Relaxed surfaces of CdHg3Zn4PbSn3O16 (P2)

Miller indices refer to the conventional cell with roughly a = 6.4 Å, b = 6.4 Å, c = 8.8 Å, beta = 90.0°. A slab's termination, or an adsorbate's site, needn't be the most stable one. Unless it was free, the lattice is the bulk crystal's, which may come from another functional.

A (001) slab (4 Cd, 12 Hg, 64 O, 4 Pb, 12 Sn and 16 Zn atoms), relaxed in r2SCAN with the first 58 atoms held:
112
Lattice="9.0906 0 0 0.0729 9.0903 0 0 0 32.2481" pbc="T T F"
Zn 2.156 4.531 11.648
Zn 6.738 9.076 11.648
O 3.403 1.006 12.61
O 7.918 1.205 12.579
O 7.985 5.551 12.61
O 3.409 5.75 12.579
Cd 1.094 1.114 12.767
Pb 7.875 3.331 12.767
Cd 5.676 5.659 12.767
Pb 3.366 7.877 12.767
O 1.005 3.424 12.925
O 5.587 7.969 12.925
O 5.749 3.392 12.956
O 1.24 7.937 12.956
Zn 4.52 2.148 13.887
Zn 9.102 6.693 13.887
O 3.213 3.295 14.84
O 7.794 7.84 14.84
Hg 8.112 0.972 14.991
Sn 1.177 3.393 15.019
O 8.172 3.434 14.954
Hg 3.603 5.518 14.991
Sn 5.758 7.938 15.019
O 3.663 7.98 14.954
O 5.641 0.959 15.133
O 1.253 1.334 15.11
O 1.133 5.504 15.133
O 5.835 5.879 15.11
Zn 2.387 0.027 16.124
Zn 6.969 4.572 16.124
O 5.794 3.248 17.037
O 1.285 7.793 17.037
O 1.124 3.631 17.1
O 5.705 8.176 17.1
Sn 5.72 1.208 17.224
Hg 3.549 3.563 17.224
Sn 1.211 5.753 17.224
Hg 8.131 8.108 17.224
O 3.597 1.137 17.349
O 8.179 5.682 17.349
O 7.761 1.265 17.412
O 3.252 5.81 17.412
Zn 9.094 2.43 18.325
Zn 4.585 6.975 18.325
O 5.471 1.131 19.316
O 1.301 1.285 19.338
O 0.962 5.676 19.316
O 5.883 5.831 19.338
Sn 3.36 1.192 19.43
Sn 7.942 5.737 19.43
Hg 5.504 3.602 19.458
O 7.966 3.642 19.494
Hg 0.995 8.147 19.458
O 3.457 8.187 19.494
O 3.278 3.229 19.608
O 7.86 7.774 19.608
Zn 6.651 0 20.562
Zn 2.142 4.545 20.562
O 1.61 3.965 7.546
Hg 3.525 3.41 7.651
O 1.161 7.626 7.726
Hg 8.138 8 7.828
O 5.455 2.881 7.899
O 5.943 8.141 7.942
Zn 2.911 8.246 8.275
Sn 1.371 5.708 8.398
O 3.37 6.346 8.351
O 3.622 0.854 8.478
Sn 5.741 0.989 8.48
O 7.725 1.151 8.488
O 8.404 5.711 8.492
Zn 5.122 6.699 8.979
Zn 8.81 2.215 9.582
O 1.252 1.484 10.441
Hg 5.476 3.638 10.363
O 1.078 5.581 10.438
O 6.008 5.829 10.391
O 5.418 1.015 10.493
Sn 3.3 1.286 10.534
Sn 8.057 5.727 10.485
O 3.352 3.296 10.589
O 7.854 3.621 10.561
Hg 0.823 8.262 10.567
O 3.034 8.315 10.57
O 7.886 7.785 10.651
O 3.335 1.046 21.519
O 7.918 5.502 21.538
O 3.368 5.76 21.521
O 7.861 1.18 21.576
Pb 7.829 3.269 21.669
O 0.987 3.409 21.744
Cd 5.566 5.638 21.663
Pb 3.411 7.894 21.727
Cd 0.993 1.055 21.788
O 5.705 7.96 21.805
O 5.695 3.406 21.897
O 1.27 7.942 21.855
Zn 4.154 2.483 22.567
Zn 0.176 6.694 22.787
Sn 1.186 3.533 23.771
O 3.851 8.058 23.805
O 3.16 3.366 23.879
O 8.177 3.693 23.873
Sn 5.892 7.934 23.856
O 7.819 7.195 23.981
O 0.891 1.569 24.088
O 1.228 5.515 24.075
Zn 7.368 5.329 24.217
Hg 3.374 5.73 24.242
O 5.537 5.921 24.189
Hg 8.087 1.024 24.499
O 6.175 0.53 24.776

A (001) slab (4 Cd, 12 Hg, 64 O, 4 Pb, 12 Sn and 16 Zn atoms), relaxed in r2SCAN with the first 56 atoms held:
112
Lattice="9.0906 0 0 0.0729 9.0903 0 0 0 31.2944" pbc="T T F"
Zn 2.387 0.027 11.686
Zn 6.969 4.572 11.686
O 5.794 3.248 12.599
O 1.285 7.793 12.599
O 1.124 3.631 12.662
O 5.705 8.176 12.662
Sn 5.72 1.208 12.786
Hg 3.549 3.563 12.786
Sn 1.211 5.753 12.786
Hg 8.131 8.108 12.786
O 3.597 1.137 12.911
O 8.179 5.682 12.911
O 7.761 1.265 12.974
O 3.252 5.81 12.974
Zn 9.094 2.43 13.887
Zn 4.585 6.975 13.887
O 5.471 1.131 14.878
O 1.301 1.285 14.9
O 0.962 5.676 14.878
O 5.883 5.831 14.9
Sn 3.36 1.192 14.991
Hg 5.504 3.602 15.02
Sn 7.942 5.737 14.991
Hg 0.995 8.147 15.02
O 7.966 3.642 15.056
O 3.457 8.187 15.056
O 3.278 3.229 15.17
O 7.86 7.774 15.17
Zn 6.651 0 16.124
Zn 2.142 4.545 16.124
O 3.389 1.02 17.086
O 7.904 1.219 17.055
O 7.971 5.565 17.086
O 3.395 5.764 17.055
Cd 1.08 1.128 17.243
Pb 7.861 3.346 17.243
Cd 5.662 5.673 17.243
Pb 3.352 7.891 17.243
O 0.991 3.438 17.401
O 5.735 3.406 17.432
O 1.226 7.951 17.432
O 5.572 7.983 17.401
Zn 4.506 2.163 18.363
Zn 9.088 6.708 18.363
O 3.198 3.31 19.316
O 7.78 7.855 19.316
O 8.158 3.449 19.43
O 3.649 7.994 19.43
Hg 8.098 0.987 19.467
Sn 1.162 3.407 19.495
Hg 3.589 5.532 19.467
Sn 5.744 7.953 19.495
O 5.627 0.973 19.609
O 1.239 1.348 19.586
O 1.118 5.518 19.609
O 5.821 5.893 19.586
Pb 7.737 2.969 7.306
O 8.14 0.868 7.796
O 3.717 5.742 7.953
O 3.382 0.913 8.137
O 7.938 6.332 8.064
Zn 7.571 8.202 8.071
Zn 2.49 4.386 8.2
Cd 1.192 0.991 8.402
O 5.846 3.215 8.394
O 0.944 3.36 8.42
O 1.365 7.819 8.419
Pb 3.442 7.885 8.352
Cd 6.003 5.398 8.452
O 5.596 7.85 8.526
Zn 4.53 2.074 9.256
Zn 0.189 6.581 9.394
O 3.134 3.464 10.023
O 7.769 8.218 10.296
Hg 7.844 1.336 10.382
O 8.136 3.456 10.535
Sn 1.072 3.348 10.561
O 3.653 7.87 10.554
Sn 5.742 7.972 10.604
O 5.463 0.97 10.71
O 1.284 1.33 10.685
O 1.147 5.479 10.685
Hg 3.733 5.503 10.661
O 5.94 5.924 10.72
Zn 2.324 0.012 20.574
Zn 6.906 4.557 20.574
O 5.681 3.303 21.473
O 1.173 7.848 21.473
O 1.132 3.666 21.605
O 5.714 8.211 21.606
O 3.524 1.166 21.691
Sn 5.657 1.27 21.661
O 8.106 5.711 21.69
Sn 1.148 5.815 21.661
O 7.707 1.387 21.871
Hg 3.524 3.712 21.87
O 3.198 5.932 21.871
Hg 8.106 8.257 21.871
Zn 9.046 2.463 22.916
Zn 4.536 7.008 22.916
Sn 3.264 1.15 23.714
O 5.358 1.202 23.706
O 0.849 5.745 23.706
Sn 7.846 5.695 23.714
O 1.245 1.2 23.802
O 5.826 5.744 23.802
O 7.811 3.701 24.01
O 3.303 8.246 24.011
Hg 5.669 3.428 24.114
Hg 1.161 7.972 24.115
O 3.557 3.087 24.216
O 8.139 7.632 24.216

A (010) slab (2 Cd, 6 Hg, 32 O, 2 Pb, 6 Sn and 8 Zn atoms), relaxed in r2SCAN with the first 22 atoms held:
56
Lattice="6.4022 0 0 0.0201 8.914 0 0 0 27.3275" pbc="T T F"
O 0.057 2.073 11.795
O 6.366 6.841 11.795
Zn 4.724 1.119 11.916
O 3.09 2.366 11.874
O 3.332 6.548 11.874
Zn 1.698 7.795 11.916
Sn 3.211 4.457 12.105
Hg 0.01 4.457 12.223
Hg 1.359 2.224 13.638
O 4.608 4.269 13.594
O 1.815 4.645 13.594
Hg 5.063 6.69 13.638
O 4.741 0.188 13.664
O 1.681 8.726 13.664
Pb 3.201 0 15.131
Cd 0 0 15.209
O 3.065 2.187 15.414
Zn 4.72 3.357 15.361
Zn 1.703 5.557 15.361
O 3.358 6.727 15.414
O 0.044 2.343 15.477
O 6.378 6.571 15.477
O 4.593 0.133 7.257
Cd 6.304 0.041 8.599
Pb 3.251 0.039 8.729
O 3.118 2.23 9.035
O 0.082 2.268 8.956
O 6.339 6.718 8.972
O 3.227 6.761 9.052
Zn 4.819 3.018 9.391
Zn 1.564 5.939 9.468
O 1.658 0.137 10.196
Sn 1.544 2.261 10.34
Sn 4.852 6.693 10.347
O 4.708 8.779 10.372
O 1.741 4.347 10.594
O 4.665 4.593 10.565
O 4.731 8.741 16.73
O 1.686 0.186 16.752
Sn 1.559 2.314 16.898
Sn 4.876 6.593 16.881
O 1.751 4.345 16.999
O 4.712 4.579 16.969
Zn 4.976 1.496 17.753
O 3.33 2.381 18.128
O 3.12 6.532 18.156
Zn 1.592 7.833 18.305
O 0.252 1.973 18.41
Sn 3.231 4.467 18.45
O 6.111 7.149 18.549
Hg 4.473 7.943 19.617
Hg 6.359 4.286 19.819
O 1.917 3.821 20.022
O 4.475 4.82 19.969
O 2.544 8.632 20.01
Hg 2.15 1.736 20.149

A (100) slab (2 Cd, 6 Hg, 32 O, 2 Pb, 6 Sn and 8 Zn atoms), relaxed in r2SCAN with the first 22 atoms held:
56
Lattice="6.4537 0 0 0 8.9141 0 0 0 27.2376" pbc="T T F"
O 3.355 4.322 11.908
O 6.4 4.634 11.86
O 3.125 0.147 11.962
Zn 1.714 5.547 11.974
Zn 4.722 7.784 11.984
O 0.016 8.715 12.003
Sn 3.225 2.241 12.109
Hg 6.444 2.212 12.31
O 4.601 2.059 13.612
O 1.829 2.329 13.625
Hg 5.029 4.443 13.664
O 1.829 6.556 13.703
O 4.601 6.827 13.716
Cd 1.562 8.9 13.664
Hg 6.444 6.673 15.019
Sn 3.225 6.644 15.219
O 0.016 0.17 15.326
Zn 4.722 1.101 15.345
Zn 1.714 3.338 15.354
O 3.355 4.563 15.421
O 3.125 8.739 15.367
O 6.4 4.251 15.468
Hg 4.327 3.91 7.194
O 3.955 1.908 7.328
O 4.547 6.038 7.313
O 1.939 7.213 7.395
Cd 2.176 0.634 7.466
Hg 0.045 6.568 7.556
O 0.301 0.511 8.698
O 6.222 4.236 8.926
Sn 3.256 6.679 8.898
Zn 4.914 1.199 8.979
O 3.428 8.732 9.116
O 3.122 4.611 9.173
Zn 1.45 3.746 9.58
O 1.755 6.721 10.337
Sn 4.901 4.512 10.442
O 4.699 6.547 10.366
Pb 1.454 8.835 10.433
O 4.708 2.403 10.601
O 1.755 2.16 10.652
O 4.712 6.532 16.721
O 1.755 6.698 16.728
O 1.749 2.166 16.903
Sn 4.938 4.418 16.939
O 4.727 2.325 17.048
Pb 1.456 8.906 16.959
Zn 4.772 8.118 17.839
Zn 1.625 5.122 17.896
O 3.337 4.328 18.233
O 3.207 0.175 18.266
O 6.367 0.016 18.412
Sn 3.147 2.257 18.372
O 6.37 4.475 18.359
Hg 0.094 2.258 18.988
O 2.036 2.347 19.955

A (110) slab (3 Cd, 9 Hg, 48 O, 3 Pb, 9 Sn and 12 Zn atoms), relaxed in r2SCAN with the first 30 atoms held:
84
Lattice="8.9141 0 0 -0.0145 9.0906 0 0 0 28.0218" pbc="T T F"
Zn 1.101 2.34 11.722
Zn 5.532 6.611 11.755
Hg 6.673 0.888 12.703
O 6.527 3.358 12.689
O 0.132 5.6 12.74
Cd 8.885 7.909 12.848
O 0.17 1.086 12.939
Sn 4.435 3.277 12.934
O 2.344 3.522 12.855
O 4.308 5.399 12.864
Sn 2.226 5.633 12.915
O 4.251 1.236 12.991
O 2.314 7.692 13.009
O 6.542 7.746 13.064
Zn 7.77 4.482 13.88
Zn 3.324 8.991 14.155
O 4.62 3.203 14.975
O 2.044 5.714 14.952
O 6.812 5.788 15.026
Pb 8.892 1.128 15.065
O 8.701 3.254 15.125
Sn 6.63 7.823 15.123
O 6.706 0.828 15.165
O 8.724 7.998 15.157
Hg 2.198 3.489 15.325
Hg 4.428 5.447 15.29
O 2.165 1.027 15.365
O 4.549 7.873 15.358
Zn 5.532 2.029 16.3
Zn 1.087 6.849 16.267
O 4.881 6.385 7.353
O 4.152 0.994 7.83
Hg 6.776 5.903 7.81
Zn 5.963 1.639 8.086
O 6.458 8.866 8.098
O 0.265 1.092 8.181
Cd -0.003 3.29 8.212
O 2.238 3.21 8.344
O 8.701 5.491 8.323
Sn 4.585 8.068 8.299
Sn 2.222 1.193 8.488
O 6.643 3.309 8.506
O 2.543 8.229 8.578
Zn 7.979 0.011 9.318
Zn 3.007 4.007 9.862
O 4.772 7.718 10.318
O 6.766 1.338 10.463
O 2.258 1.354 10.51
Pb 8.84 5.683 10.467
Sn 6.656 3.39 10.569
O 8.755 3.47 10.632
O 8.763 7.821 10.567
O 6.689 5.432 10.67
Hg 4.482 0.789 10.814
O 4.559 3.31 10.821
O 2.131 5.501 10.792
Hg 2.274 7.986 10.761
O 4.296 0.868 17.327
O 0.146 1.041 17.34
Cd 0.04 3.419 17.328
Hg 6.606 5.423 17.285
O 6.489 7.902 17.257
O 2.333 8.015 17.325
Sn 2.239 1.005 17.464
O 6.633 3.091 17.506
O 0.1 5.642 17.451
Sn 4.404 7.868 17.498
O 2.333 3.075 17.628
O 4.27 5.814 17.656
Zn 7.72 8.825 18.474
Zn 3.305 4.422 18.779
O 2 0.869 19.538
Sn 6.69 3.173 19.504
O 4.456 8.183 19.544
Pb 8.9 5.669 19.589
O 8.763 3.423 19.711
O 6.805 5.205 19.669
O 8.79 7.761 19.728
O 7.295 1.227 19.798
Hg 4.489 1.114 19.894
Zn 0.298 1.528 19.857
O 4.707 3.172 19.906
O 2.076 5.498 19.947
Hg 2.264 7.701 19.917
